Relaxed structures from a DFT study of C on Se's site in Ge4Se3S (P-1)

They can include metastable forms and reference structures, such as a clean host or a free molecule. Learned potentials proposed many of the starting structures, and made any amorphous part.

A periodic cell (CGe32S8Se23, charge -2), relaxed in r2SCAN+rVV10:
64
Lattice="-11.7588 0.0165 -0.0215 3.5389 -2.9523 -10.8487 -3.7098 -11.5476 0.0072" pbc="T T T"
Ge -0.901 -10.208 -10.733
Ge -11.667 -13.101 -9.568
Ge -7.023 -7.677 -9.591
Ge -5.9 -13.417 -9.543
Ge -9.613 -10.681 -9.508
Ge -3.479 -10.504 -9.457
Ge -1.16 -7.612 -9.546
Ge -4.567 -4.787 -9.469
Ge 1.342 -4.724 -9.474
Se -2.481 -13.751 -9.252
Se -6.025 -10.888 -9.284
Se -9.513 -8.042 -9.287
Se -7.083 -5.131 -9.278
Se -8.393 -13.802 -9.245
C 0.131 -11.085 -9.225
Se -3.616 -8.005 -9.178
Se -1.198 -5.044 -9.246
Ge -12.126 -10.676 -7.307
S -2.861 -10.915 -7.179
S -8.895 -10.936 -7.089
Se -0.662 -8.096 -7.131
Se -6.618 -7.985 -7.07
S -9.982 -5.105 -7.129
S -4.124 -5.077 -7.078
Se -7.63 -2.191 -7.041
Se -1.751 -2.18 -7.029
Ge -2.907 -13.29 -6.795
Ge -6.526 -10.539 -6.816
Ge -9.947 -7.549 -6.821
Ge -7.604 -4.735 -6.8
Ge -1.718 -4.728 -6.763
Ge -8.837 -13.326 -6.708
Ge -4.162 -7.453 -6.526
Ge -12.736 -12.659 -4.203
Ge -10.212 -9.713 -4.168
Ge -7.83 -6.919 -4.222
Ge -5.435 -4.055 -4.225
Ge -3.142 -1.183 -4.151
Ge 0.376 -3.909 -4.123
Ge -4.412 -9.63 -4.016
Ge -2.132 -6.882 -4.019
Se -5.365 -6.528 -3.887
Se -11.325 -6.436 -3.89
Se -10.218 -12.258 -3.848
Se -4.353 -12.22 -3.848
S -7.822 -9.343 -3.8
S -2.028 -9.286 -3.773
S -3.059 -3.606 -3.799
S -8.987 -3.519 -3.834
Se -10.791 -9.297 -1.683
Se -8.335 -6.441 -1.712
Se -5.977 -3.618 -1.713
Se -11.877 -3.504 -1.666
Se -9.477 -0.621 -1.693
Se -3.591 -0.705 -1.65
Se -4.883 -9.408 -1.519
Se -2.408 -6.465 -1.506
Ge -8.484 -3.936 -1.464
Ge -7.39 -9.689 -1.401
Ge -13.295 -9.648 -1.432
Ge -10.87 -6.763 -1.379
Ge -2.631 -3.96 -1.389
Ge -6.08 -1.105 -1.352
Ge -0.22 -0.97 -1.329

A periodic cell (CGe32S8Se23), relaxed in r2SCAN+rVV10:
64
Lattice="-11.7588 0.0165 -0.0215 3.5389 -2.9523 -10.8487 -3.7098 -11.5476 0.0072" pbc="T T T"
Ge -0.836 -10.248 -10.73
Ge -5.89 -13.443 -9.599
Ge -7.023 -7.653 -9.589
Ge -1.27 -7.643 -9.55
Ge -11.71 -13.131 -9.537
Ge -9.602 -10.624 -9.492
Ge -3.474 -10.374 -9.504
Ge -4.575 -4.773 -9.477
Ge 1.397 -4.778 -9.48
Se -8.388 -13.781 -9.269
Se -5.953 -10.895 -9.34
Se -7.097 -5.098 -9.288
Se -1.171 -5.13 -9.309
Se -2.445 -13.783 -9.234
C 0.131 -11.08 -9.248
Se -9.514 -8.064 -9.235
Se -3.672 -7.959 -9.153
S -2.875 -10.927 -7.272
Ge -12.172 -10.656 -7.267
Se -0.662 -8.092 -7.18
S -8.882 -10.918 -7.12
Se -6.657 -7.982 -7.06
S -10.002 -5.107 -7.124
S -4.126 -5.033 -7.06
Se -1.732 -2.225 -7.084
Se -7.624 -2.182 -7.045
Ge -2.923 -13.299 -6.784
Ge -6.506 -10.522 -6.831
Ge -9.948 -7.534 -6.754
Ge -1.715 -4.763 -6.796
Ge -7.611 -4.727 -6.795
Ge -8.815 -13.31 -6.736
Ge -4.266 -7.351 -6.329
Ge -10.189 -9.73 -4.16
Ge -7.853 -6.952 -4.225
Ge -5.446 -3.999 -4.226
Ge -9.017 -1.129 -4.2
Ge 0.362 -3.939 -4.142
Ge -3.132 -1.157 -4.143
Ge -4.367 -9.629 -4.037
Ge -2.136 -6.934 -4.035
Se -10.193 -12.266 -3.862
Se -11.372 -6.462 -3.862
Se -5.365 -6.509 -3.924
Se -4.331 -12.188 -3.838
S -7.782 -9.368 -3.792
S -1.995 -9.314 -3.769
S -3.061 -3.588 -3.78
S -9.008 -3.547 -3.846
Se -10.739 -9.344 -1.67
Se -8.315 -6.448 -1.723
Se -5.988 -3.629 -1.72
Se -11.932 -3.547 -1.664
Se -9.465 -0.672 -1.675
Se -3.565 -0.65 -1.647
Se -4.856 -9.292 -1.467
Se -2.502 -6.459 -1.458
Ge -8.496 -3.931 -1.477
Ge -13.256 -9.695 -1.408
Ge -7.383 -9.647 -1.403
Ge -2.685 -3.928 -1.4
Ge -6.07 -1.099 -1.365
Ge -10.818 -6.811 -1.349
Ge -0.216 -1.02 -1.32

A periodic cell (CGe32S8Se23, atomic moments summing to 1.4 μB), relaxed in r2SCAN+rVV10:
64
Lattice="-11.7588 0.0165 -0.0215 3.5389 -2.9523 -10.8487 -3.7098 -11.5476 0.0072" pbc="T T T"
Ge -0.868 -10.228 -10.799
Ge -11.683 -13.121 -9.599
Ge -7.016 -7.648 -9.575
Ge -5.887 -13.425 -9.546
Ge -9.604 -10.632 -9.53
Ge -3.482 -10.437 -9.494
Ge -1.243 -7.663 -9.536
Ge 1.363 -4.79 -9.484
Ge -4.571 -4.776 -9.439
Se -2.459 -13.792 -9.292
C 0.146 -11.09 -9.287
Se -5.983 -10.886 -9.272
Se -9.524 -8.043 -9.303
Se -7.098 -5.103 -9.274
Se -1.194 -5.131 -9.265
Se -8.377 -13.782 -9.216
Se -3.65 -8.003 -9.13
Ge -12.146 -10.696 -7.36
S -2.828 -10.96 -7.234
S -8.927 -10.903 -7.138
Se -0.649 -8.15 -7.134
S -9.989 -5.133 -7.128
Se -1.715 -2.213 -7.053
Se -7.641 -2.146 -7.095
Se -6.67 -7.951 -7.041
S -4.134 -5.034 -7.043
Ge -2.875 -13.342 -6.834
Ge -6.548 -10.49 -6.786
Ge -9.928 -7.58 -6.808
Ge -1.722 -4.757 -6.759
Ge -7.625 -4.722 -6.787
Ge -8.852 -13.287 -6.685
Ge -4.265 -7.359 -6.296
Ge -12.743 -12.657 -4.182
Ge -10.208 -9.715 -4.154
Ge -7.862 -6.919 -4.212
Ge -5.441 -4.005 -4.216
Ge 0.376 -3.919 -4.134
Ge -3.136 -1.152 -4.133
Ge -4.367 -9.642 -4.025
Ge -2.122 -6.919 -4.027
Se -10.21 -12.266 -3.864
Se -4.335 -12.205 -3.851
Se -11.349 -6.452 -3.878
Se -5.376 -6.511 -3.898
S -7.812 -9.343 -3.798
S -1.991 -9.31 -3.774
S -3.059 -3.582 -3.794
S -8.984 -3.523 -3.844
Se -10.756 -9.32 -1.671
Se -8.319 -6.444 -1.704
Se -5.981 -3.615 -1.71
Se -11.9 -3.527 -1.67
Se -9.449 -0.651 -1.674
Se -3.574 -0.68 -1.631
Se -4.871 -9.353 -1.505
Se -2.453 -6.458 -1.495
Ge -8.489 -3.927 -1.479
Ge -13.263 -9.676 -1.421
Ge -7.396 -9.672 -1.406
Ge -10.837 -6.784 -1.374
Ge -2.659 -3.926 -1.401
Ge -6.074 -1.092 -1.372
Ge -0.201 -0.997 -1.336

A periodic cell (CGe32S8Se23, charge +2), relaxed in r2SCAN+rVV10:
64
Lattice="-11.7588 0.0165 -0.0215 3.5389 -2.9523 -10.8487 -3.7098 -11.5476 0.0072" pbc="T T T"
Ge -3.92 -10.252 -10.255
Ge -5.96 -13.312 -9.566
Ge -8.795 -10.582 -9.472
Ge -1.087 -7.792 -9.545
Ge -6.9 -7.543 -9.535
Ge 1.426 -4.935 -9.522
Se -2.499 -13.958 -9.368
Ge -4.482 -4.754 -9.445
Se -9.348 -8.091 -9.291
Se -7.019 -5.029 -9.264
Se -8.421 -13.768 -9.193
Ge -11.992 -12.809 -9.215
Se -3.611 -7.971 -9.219
Se -1.1 -5.268 -9.245
Se -6.152 -10.802 -9.032
C -0.976 -11.442 -7.92
S -2.551 -11.253 -7.352
S -9.909 -5.181 -7.138
S -4.045 -5.124 -7.061
Se -1.753 -2.259 -7.098
S -9.107 -10.876 -7.048
Se -0.497 -8.117 -7.049
Se -6.55 -7.833 -6.918
Se -7.656 -2.216 -6.924
Ge 0.736 -2.074 -6.937
Ge -9.786 -7.571 -6.813
Ge -7.562 -4.76 -6.81
Ge -8.852 -13.316 -6.701
Ge -3.999 -7.521 -6.654
Ge -1.668 -4.786 -6.744
Ge -11.763 -10.475 -6.461
Ge -6.75 -10.271 -6.111
Ge -7.787 -6.94 -4.448
Ge -5.445 -3.896 -4.152
Ge -3.058 -1.174 -4.159
Ge -8.959 -1.118 -4.151
Ge -4.31 -9.779 -4.148
Ge -10.291 -9.72 -4.061
Ge -2.046 -6.948 -4.122
Ge -11.311 -3.94 -4.148
Se -4.243 -12.294 -3.883
S -7.812 -9.346 -3.93
Se -5.356 -6.462 -3.877
Se -10.158 -12.241 -3.774
S -1.973 -9.352 -3.808
Se -11.291 -6.508 -3.833
S -8.936 -3.564 -3.788
S -3.049 -3.567 -3.821
Se -4.857 -9.372 -1.688
Se -8.431 -6.414 -1.678
Se -11.845 -3.579 -1.667
Se -5.952 -3.587 -1.653
Se -3.505 -0.697 -1.675
Se -10.773 -9.335 -1.585
Se -2.518 -6.456 -1.611
Se -9.418 -0.657 -1.649
Ge -7.331 -9.746 -1.499
Ge -13.314 -9.682 -1.417
Ge -10.922 -6.817 -1.351
Ge -4.996 -6.842 -1.397
Ge -2.61 -3.91 -1.435
Ge -8.494 -3.833 -1.426
Ge -0.159 -1.06 -1.354
Ge -6.008 -1.059 -1.283

A periodic cell (CGe32S8Se23, charge -1, atomic moments summing to 0.7 μB), relaxed in r2SCAN+rVV10:
64
Lattice="-11.7588 0.0165 -0.0215 3.5389 -2.9523 -10.8487 -3.7098 -11.5476 0.0072" pbc="T T T"
Ge -0.864 -10.232 -10.758
Ge -5.895 -13.423 -9.567
Ge -7.01 -7.682 -9.587
Ge -1.215 -7.632 -9.558
Ge -11.687 -13.11 -9.547
Ge -9.612 -10.651 -9.498
Ge -3.474 -10.436 -9.499
Ge -4.566 -4.78 -9.47
Ge 1.369 -4.751 -9.478
Se -8.387 -13.789 -9.254
Se -5.99 -10.887 -9.303
Se -9.508 -8.059 -9.266
Se -7.085 -5.132 -9.284
Se -1.185 -5.09 -9.268
Se -2.456 -13.767 -9.248
C 0.129 -11.079 -9.235
Se -3.645 -7.978 -9.16
Ge -12.154 -10.667 -7.283
S -2.867 -10.923 -7.232
Se -0.66 -8.102 -7.157
S -8.894 -10.932 -7.104
Se -6.63 -7.97 -7.06
S -9.981 -5.119 -7.132
S -4.116 -5.056 -7.071
Se -1.735 -2.196 -7.056
Se -7.622 -2.187 -7.044
Ge -2.904 -13.29 -6.793
Ge -6.52 -10.523 -6.822
Ge -9.947 -7.557 -6.79
Ge -7.601 -4.737 -6.803
Ge -1.708 -4.741 -6.774
Ge -8.825 -13.324 -6.716
Ge -4.199 -7.406 -6.435
Ge -12.729 -12.668 -4.198
Ge -10.206 -9.728 -4.166
Ge -7.832 -6.935 -4.225
Ge -5.434 -4.039 -4.228
Ge 0.376 -3.931 -4.135
Ge -3.134 -1.17 -4.147
Ge -4.384 -9.634 -4.022
Ge -2.134 -6.914 -4.027
Se -10.204 -12.268 -3.857
Se -11.349 -6.458 -3.877
Se -5.356 -6.529 -3.914
Se -4.338 -12.211 -3.841
S -7.807 -9.356 -3.794
S -2.006 -9.305 -3.769
S -3.056 -3.599 -3.79
S -8.993 -3.533 -3.837
Se -10.761 -9.323 -1.678
Se -8.315 -6.455 -1.717
Se -5.976 -3.625 -1.717
Se -11.898 -3.525 -1.671
Se -9.459 -0.658 -1.684
Se -3.572 -0.689 -1.647
Se -4.866 -9.36 -1.494
Se -2.443 -6.468 -1.486
Ge -8.481 -3.943 -1.469
Ge -13.269 -9.684 -1.418
Ge -7.387 -9.678 -1.4
Ge -10.835 -6.79 -1.369
Ge -2.652 -3.946 -1.394
Ge -6.07 -1.106 -1.359
Ge -0.208 -1 -1.325

A periodic cell (CGe32S8Se23, charge +1, atomic moments summing to 0.7 μB), relaxed in r2SCAN+rVV10:
64
Lattice="-11.7588 0.0165 -0.0215 3.5389 -2.9523 -10.8487 -3.7098 -11.5476 0.0072" pbc="T T T"
Ge -0.832 -10.253 -10.773
Ge -5.894 -13.432 -9.587
Ge -11.685 -13.134 -9.568
Ge -7.017 -7.65 -9.587
Ge -9.601 -10.613 -9.5
Ge -3.485 -10.382 -9.523
Ge -1.284 -7.677 -9.545
Ge -4.585 -4.762 -9.455
Ge 1.39 -4.811 -9.476
Se -2.429 -13.806 -9.281
C 0.15 -11.092 -9.273
Se -5.954 -10.888 -9.299
Se -9.525 -8.052 -9.289
Se -1.185 -5.173 -9.293
Se -7.11 -5.104 -9.278
Se -8.384 -13.765 -9.23
Se -3.673 -7.982 -9.126
S -2.841 -10.966 -7.293
Ge -12.16 -10.694 -7.315
Se -0.646 -8.145 -7.174
S -8.904 -10.91 -7.14
S -9.989 -5.139 -7.123
S -4.128 -5.027 -7.054
Se -7.63 -2.158 -7.085
Se -1.717 -2.229 -7.09
Se -6.666 -7.95 -7.049
Ge -2.894 -13.339 -6.833
Ge -6.522 -10.484 -6.795
Ge -9.927 -7.579 -6.783
Ge -1.72 -4.771 -6.775
Ge -7.616 -4.731 -6.78
Ge -8.835 -13.298 -6.688
Ge -4.286 -7.329 -6.263
Ge -12.738 -12.664 -4.186
Ge -10.197 -9.721 -4.153
Ge -7.863 -6.928 -4.207
Ge -5.452 -3.988 -4.213
Ge 0.362 -3.919 -4.145
Ge -3.136 -1.136 -4.128
Ge -4.357 -9.631 -4.034
Ge -2.126 -6.935 -4.031
Se -10.2 -12.268 -3.861
Se -4.334 -12.183 -3.85
Se -5.375 -6.501 -3.893
Se -11.367 -6.447 -3.867
S -8.998 -3.537 -3.852
S -7.792 -9.35 -3.778
S -1.986 -9.318 -3.779
S -3.068 -3.573 -3.787
Se -10.743 -9.341 -1.667
Se -8.316 -6.433 -1.705
Se -5.99 -3.615 -1.707
Se -11.937 -3.547 -1.67
Se -9.45 -0.659 -1.676
Se -3.564 -0.653 -1.62
Se -4.852 -9.307 -1.473
Se -2.493 -6.459 -1.469
Ge -8.5 -3.914 -1.49
Ge -13.254 -9.686 -1.415
Ge -7.383 -9.653 -1.391
Ge -10.823 -6.805 -1.368
Ge -2.693 -3.921 -1.408
Ge -6.072 -1.088 -1.369
Ge -0.206 -1.012 -1.339

A periodic cell (CGe32S8Se23, charge -2), relaxed in r2SCAN+rVV10:
64
Lattice="-11.7588 0.0165 -0.0215 3.5389 -2.9523 -10.8487 -3.7098 -11.5476 0.0072" pbc="T T T"
Ge -11.804 -13.376 -9.613
Ge -6.911 -7.696 -9.565
Ge -1.078 -7.593 -9.586
Ge 1.331 -4.656 -9.568
Ge -5.794 -13.484 -9.519
Ge -9.334 -10.581 -9.465
Ge -3.404 -10.599 -9.417
Ge -4.441 -4.835 -9.407
Se -9.417 -8.045 -9.259
Se -6.967 -5.157 -9.281
Se -8.311 -13.86 -9.223
Se -5.922 -10.933 -9.237
Se -0.091 -10.869 -9.179
Se -3.558 -8.034 -9.246
Se -1.182 -5.059 -9.242
Se -2.493 -13.744 -9.107
S -9.926 -5.107 -7.16
S -8.846 -10.932 -7.091
Se -6.495 -8.012 -7.051
Se -0.631 -7.93 -7.069
Se -7.621 -2.206 -7.095
S -3.007 -10.812 -7.006
S -4.032 -5.164 -7.043
Se -1.783 -2.207 -6.997
Ge -9.869 -7.495 -6.768
Ge -7.576 -4.713 -6.775
Ge -8.839 -13.346 -6.704
Ge -6.454 -10.568 -6.741
Ge -3.976 -7.586 -6.735
Ge -1.638 -4.739 -6.732
Ge -0.623 -10.464 -6.638
Ge -3.041 -13.178 -6.324
Ge -4.269 -9.774 -4.192
Ge -10.157 -9.736 -4.173
Ge -7.884 -6.974 -4.134
Ge -2.025 -6.967 -4.132
Ge -11.302 -3.953 -4.141
Ge -5.518 -3.869 -4.032
Ge -12.807 -12.583 -3.919
Se -4.209 -12.287 -3.867
Se -10.201 -12.229 -3.878
S -1.899 -9.38 -3.884
Se -11.274 -6.513 -3.901
Ge -3.118 -1.079 -3.944
S -7.773 -9.372 -3.803
Se -5.402 -6.44 -3.823
S -8.957 -3.568 -3.826
S -3.105 -3.521 -3.74
C -9.249 -0.64 -1.955
Se -10.703 -9.413 -1.69
Se -4.788 -9.371 -1.681
Se -8.39 -6.51 -1.66
Se -11.757 -3.584 -1.676
Se -2.441 -6.446 -1.644
Se -6.156 -3.455 -1.62
Se -3.518 -0.68 -1.555
Ge -13.176 -10.143 -1.532
Ge -8.58 -3.998 -1.473
Ge -7.306 -9.784 -1.385
Ge -10.896 -6.88 -1.397
Ge -2.553 -3.856 -1.409
Ge -7.245 -0.894 -1.382
Ge -4.93 -6.867 -1.347
Ge -11.138 -1.028 -1.293

A periodic cell (CGe32S8Se23), relaxed in r2SCAN+rVV10:
64
Lattice="-11.7588 0.0165 -0.0215 3.5389 -2.9523 -10.8487 -3.7098 -11.5476 0.0072" pbc="T T T"
Ge -11.753 -13.427 -9.586
Ge -5.865 -13.43 -9.531
Ge -9.312 -10.58 -9.478
Ge -3.431 -10.582 -9.452
Ge -6.936 -7.67 -9.537
Ge -1.059 -7.659 -9.541
Ge 1.379 -4.8 -9.469
Ge -4.486 -4.817 -9.437
Se -8.373 -13.833 -9.27
Se -2.509 -13.816 -9.253
Se -7.004 -5.135 -9.269
Se -5.955 -10.909 -9.226
Se -0.074 -10.909 -9.231
Se -9.432 -8.04 -9.24
Se -3.561 -8.041 -9.23
Se -1.148 -5.129 -9.231
S -8.879 -10.939 -7.087
S -2.984 -10.926 -7.09
S -9.926 -5.129 -7.1
S -4.06 -5.142 -7.055
Se -7.627 -2.209 -7.053
Se -6.528 -7.99 -7.021
Se -0.64 -8.007 -7.029
Se -1.73 -2.212 -7.023
Ge -8.822 -13.352 -6.784
Ge -2.901 -13.353 -6.756
Ge -12.346 -10.539 -6.762
Ge -9.883 -7.541 -6.752
Ge -7.55 -4.736 -6.785
Ge -6.499 -10.549 -6.734
Ge -4.007 -7.567 -6.711
Ge -1.673 -4.759 -6.721
Ge -4.338 -9.745 -4.167
Ge -7.895 -6.941 -4.178
Ge -5.382 -3.989 -4.167
Ge -3.085 -1.187 -4.19
Ge -10.315 -9.67 -4.084
Ge -2.034 -6.941 -4.111
Ge 0.398 -3.923 -4.037
Se -5.368 -6.521 -3.858
Se -10.311 -12.264 -3.768
Se -4.315 -12.287 -3.828
S -7.899 -9.345 -3.826
Se -11.261 -6.477 -3.846
S -2.998 -3.6 -3.802
S -1.99 -9.331 -3.748
S -8.945 -3.438 -3.68
Ge -8.882 -1.202 -3.257
C -13.54 -11.923 -1.912
Se -4.905 -9.372 -1.687
Se -8.342 -6.485 -1.656
Se -3.536 -0.691 -1.677
Se -10.789 -9.392 -1.629
Se -2.457 -6.446 -1.629
Se -11.793 -3.553 -1.612
Se -5.897 -3.634 -1.646
Ge -13.349 -9.989 -1.416
Ge -7.427 -9.704 -1.448
Ge -2.563 -3.905 -1.402
Ge 0.087 -0.959 -1.354
Ge -10.877 -6.861 -1.336
Ge -4.956 -6.852 -1.339
Ge -8.392 -4.006 -1.254
Ge -5.975 -1.117 -1.235

A periodic cell (CGe32S8Se23, charge -1, atomic moments summing to 0.6 μB), relaxed in r2SCAN+rVV10:
64
Lattice="-11.7588 0.0165 -0.0215 3.5389 -2.9523 -10.8487 -3.7098 -11.5476 0.0072" pbc="T T T"
Ge -11.748 -13.427 -9.629
Ge -6.941 -7.672 -9.55
Ge -5.849 -13.449 -9.522
Ge -9.319 -10.582 -9.492
Ge -1.065 -7.659 -9.532
Ge 1.375 -4.79 -9.48
Ge -3.42 -10.585 -9.434
Ge -4.479 -4.827 -9.434
Se -7.004 -5.144 -9.257
Se -8.357 -13.84 -9.243
Se -2.493 -13.815 -9.232
Se -5.942 -10.919 -9.221
Se -0.072 -10.912 -9.228
Se -9.441 -8.043 -9.245
Se -3.564 -8.046 -9.218
Se -1.148 -5.132 -9.214
S -8.875 -10.935 -7.099
S -2.983 -10.927 -7.057
S -4.052 -5.152 -7.054
S -9.931 -5.132 -7.109
Se -7.613 -2.217 -7.091
Se -6.521 -8 -7.037
Se -0.639 -8.01 -7.022
Se -1.725 -2.22 -7.017
Ge -7.555 -4.738 -6.767
Ge -8.82 -13.344 -6.748
Ge -2.898 -13.345 -6.71
Ge -6.496 -10.55 -6.731
Ge -12.353 -10.546 -6.736
Ge -4 -7.572 -6.712
Ge -9.88 -7.546 -6.745
Ge -1.664 -4.762 -6.713
Ge -10.27 -9.711 -4.12
Ge -4.357 -9.73 -4.145
Ge -2.037 -6.959 -4.115
Ge -7.92 -6.9 -4.142
Ge -11.336 -3.946 -4.107
Ge -5.442 -3.94 -4.131
Ge -3.152 -1.129 -4.113
Se -11.27 -6.516 -3.861
Se -10.304 -12.256 -3.835
Se -4.379 -12.252 -3.804
S -7.863 -9.312 -3.824
S -2.005 -9.335 -3.755
Se -5.393 -6.482 -3.846
S -8.979 -3.47 -3.761
S -3.061 -3.545 -3.78
Ge -9.137 -1.021 -3.727
C -13.455 -12.007 -1.975
Se -10.742 -9.414 -1.661
Se -4.91 -9.341 -1.666
Se -11.797 -3.582 -1.656
Se -5.98 -3.565 -1.652
Se -8.376 -6.416 -1.643
Se -2.472 -6.444 -1.634
Se -3.623 -0.641 -1.631
Ge -13.307 -10.114 -1.41
Ge -7.45 -9.657 -1.445
Ge -10.881 -6.886 -1.355
Ge -8.509 -3.878 -1.428
Ge -2.558 -3.899 -1.408
Ge -6.127 -1.027 -1.368
Ge -4.972 -6.828 -1.339
Ge 0.192 -0.968 -1.346

A periodic cell (CGe32S8Se23, charge -2), relaxed in r2SCAN+rVV10:
64
Lattice="-11.7588 0.0165 -0.0215 3.5389 -2.9523 -10.8487 -3.7098 -11.5476 0.0072" pbc="T T T"
Ge -4.641 -4.711 -9.627
Ge -5.903 -13.444 -9.465
Ge -1.093 -7.667 -9.467
Ge -7.003 -7.611 -9.501
Ge -3.452 -10.578 -9.401
Ge -9.344 -10.543 -9.363
Ge 1.368 -4.792 -9.359
Se -8.413 -13.774 -9.216
Se -5.975 -10.914 -9.186
Se -9.494 -7.978 -9.206
Se -3.596 -8.049 -9.202
Se -7.102 -5.089 -9.213
Se -1.187 -5.139 -9.22
Se -2.367 -13.822 -9.125
Se -0.063 -11.014 -9.094
Ge -11.531 -13.592 -8.915
S -4.11 -5.136 -7.152
S -8.926 -10.913 -7.03
S -2.994 -10.948 -7.023
Se -6.573 -7.975 -7.01
Se -0.668 -7.944 -6.968
S -9.966 -5.083 -7.031
C -7.406 -2.385 -6.958
Se -1.794 -2.221 -6.983
Ge -2.964 -13.369 -6.717
Ge -6.565 -10.535 -6.69
Ge -0.62 -10.506 -6.691
Ge -9.88 -7.461 -6.693
Ge -4.066 -7.511 -6.71
Ge -1.753 -4.772 -6.739
Ge -7.455 -4.419 -6.654
Ge -5.402 -1.946 -6.659
Ge -8.461 -1.544 -5.439
Ge -10.235 -9.75 -4.176
Ge -11.291 -3.981 -4.235
Ge -6.835 -12.626 -4.121
Ge -4.354 -9.757 -4.096
Ge -2.066 -6.983 -4.117
Ge -7.961 -6.857 -4.148
Ge -5.453 -3.914 -4.141
Se -10.06 -12.264 -3.957
S -8.915 -3.7 -3.997
Se -4.29 -12.27 -3.786
S -7.857 -9.282 -3.803
Se -11.31 -6.53 -3.849
Se -5.427 -6.45 -3.845
S -3.088 -3.517 -3.794
S -1.991 -9.357 -3.736
Se -10.756 -9.396 -1.659
Se -11.825 -3.582 -1.707
Se -6.02 -3.534 -1.667
Se -9.398 -0.71 -1.745
Se -4.9 -9.323 -1.611
Se -8.38 -6.422 -1.632
Se -2.497 -6.438 -1.614
Ge -8.559 -3.825 -1.61
Se -3.574 -0.629 -1.608
Ge -7.425 -9.644 -1.434
Ge -2.585 -3.897 -1.439
Ge -6.122 -1.003 -1.43
Ge -13.268 -9.823 -1.334
Ge -10.864 -6.861 -1.341
Ge -4.993 -6.807 -1.34
Ge -0.054 -1.062 -1.264

A periodic cell (CGe32S8Se23), relaxed in r2SCAN+rVV10:
64
Lattice="-11.7588 0.0165 -0.0215 3.5389 -2.9523 -10.8487 -3.7098 -11.5476 0.0072" pbc="T T T"
Ge -5.877 -13.429 -9.56
Ge -1.079 -7.669 -9.56
Ge -3.483 -10.568 -9.454
Ge -6.946 -7.628 -9.548
Ge -4.513 -4.792 -9.472
Ge -9.248 -10.588 -9.362
Ge 1.469 -4.877 -9.373
Se -3.585 -8.038 -9.261
Se -1.099 -5.148 -9.273
Se -8.345 -13.814 -9.212
Se -2.328 -13.845 -9.175
Se -6.001 -10.91 -9.22
Se -9.453 -8.031 -9.223
Se -7.015 -5.12 -9.181
Se -0.04 -11.016 -9.127
Ge -11.86 -13.305 -8.562
C -7.216 -2.505 -7.18
S -3.037 -10.886 -7.054
S -4.025 -5.162 -7.105
S -9.913 -5.086 -7.053
Se -1.743 -2.239 -7.058
S -8.922 -10.935 -7.029
Se -6.54 -8.009 -7.043
Se -0.661 -7.956 -7.036
Ge -4.019 -7.572 -6.757
Ge -1.64 -4.786 -6.776
Ge -6.534 -10.555 -6.712
Ge -9.86 -7.489 -6.724
Ge -7.447 -4.446 -6.698
Ge -5.344 -1.914 -6.716
Ge -3.003 -13.292 -6.594
Ge -0.679 -10.448 -6.576
Ge -10.24 -9.737 -4.181
Ge -4.366 -9.743 -4.192
Ge -7.917 -6.925 -4.218
Ge -2.032 -6.927 -4.173
Ge -5.44 -3.974 -4.204
Ge 0.445 -3.967 -4.161
Ge -3.133 -1.195 -4.218
Ge -8.997 -1.142 -4.152
Se -10.195 -12.281 -3.88
Se -4.294 -12.296 -3.902
S -7.857 -9.353 -3.865
Se -11.274 -6.487 -3.879
Se -5.399 -6.513 -3.9
S -1.963 -9.359 -3.845
S -8.93 -3.551 -3.845
S -3.049 -3.604 -3.849
Se -10.771 -9.364 -1.684
Se -4.872 -9.388 -1.695
Se -2.478 -6.466 -1.665
Se -8.351 -6.44 -1.692
Se -11.849 -3.575 -1.694
Se -5.96 -3.599 -1.686
Se -9.442 -0.663 -1.682
Se -3.54 -0.68 -1.699
Ge -13.294 -9.668 -1.473
Ge -7.396 -9.697 -1.495
Ge -8.481 -3.914 -1.459
Ge -2.62 -3.924 -1.471
Ge -4.978 -6.863 -1.403
Ge -10.841 -6.827 -1.373
Ge -6.03 -1.077 -1.369
Ge -0.195 -1.061 -1.386

A periodic cell (CGe32S8Se23, atomic moments summing to 1.4 μB), relaxed in r2SCAN+rVV10:
64
Lattice="-11.7588 0.0165 -0.0215 3.5389 -2.9523 -10.8487 -3.7098 -11.5476 0.0072" pbc="T T T"
Ge -4.884 -4.472 -10.171
Ge -5.956 -13.384 -9.462
Ge -7.015 -7.555 -9.498
Ge -1.13 -7.64 -9.467
Ge -3.48 -10.508 -9.421
Ge -9.312 -10.573 -9.348
Ge 1.355 -4.828 -9.328
Se -8.495 -13.687 -9.196
Se -5.999 -10.863 -9.182
Se -9.493 -8.001 -9.215
Se -3.619 -8.001 -9.17
Se -1.182 -5.129 -9.154
Se -7.187 -4.993 -9.229
Se -2.35 -13.837 -9.063
Se -0.045 -11.066 -9.067
Ge -11.584 -13.582 -8.807
S -4.095 -5.106 -7.081
S -8.927 -10.914 -7.004
S -3.011 -10.917 -7.024
Se -0.656 -8.005 -6.962
Se -6.586 -7.908 -7.007
S -9.933 -5.122 -7.003
Se -1.793 -2.183 -6.964
C -7.413 -2.404 -6.886
Ge -2.998 -13.3 -6.669
Ge -6.566 -10.478 -6.671
Ge -0.658 -10.526 -6.659
Ge -9.851 -7.521 -6.693
Ge -4.064 -7.426 -6.65
Ge -1.805 -4.763 -6.66
Ge -7.462 -4.47 -6.647
Ge -5.405 -1.937 -6.622
Ge -8.457 -1.592 -5.375
Ge -10.269 -9.73 -4.165
Ge -7.929 -6.894 -4.166
Ge -11.287 -3.96 -4.238
Ge -5.373 -3.984 -4.203
Ge -4.392 -9.731 -4.059
Ge -2.064 -6.966 -4.098
Ge -3.084 -1.119 -4.122
Se -10.128 -12.281 -3.976
S -8.887 -3.642 -4.004
Se -4.259 -12.262 -3.779
S -7.886 -9.316 -3.803
Se -11.298 -6.496 -3.844
Se -5.392 -6.507 -3.829
S -3.029 -3.55 -3.787
S -2.01 -9.369 -3.718
Se -11.815 -3.581 -1.705
Se -5.959 -3.58 -1.699
Se -10.771 -9.362 -1.649
Se -4.915 -9.355 -1.563
Se -2.491 -6.452 -1.593
Se -8.369 -6.41 -1.644
Ge -8.48 -3.855 -1.589
Se -9.449 -0.665 -1.633
Se -3.598 -0.654 -1.606
Ge -7.445 -9.663 -1.424
Ge -2.574 -3.913 -1.416
Ge -6.098 -1.075 -1.437
Ge -13.296 -9.691 -1.348
Ge -10.862 -6.817 -1.337
Ge -4.989 -6.821 -1.312
Ge -0.166 -1.074 -1.265
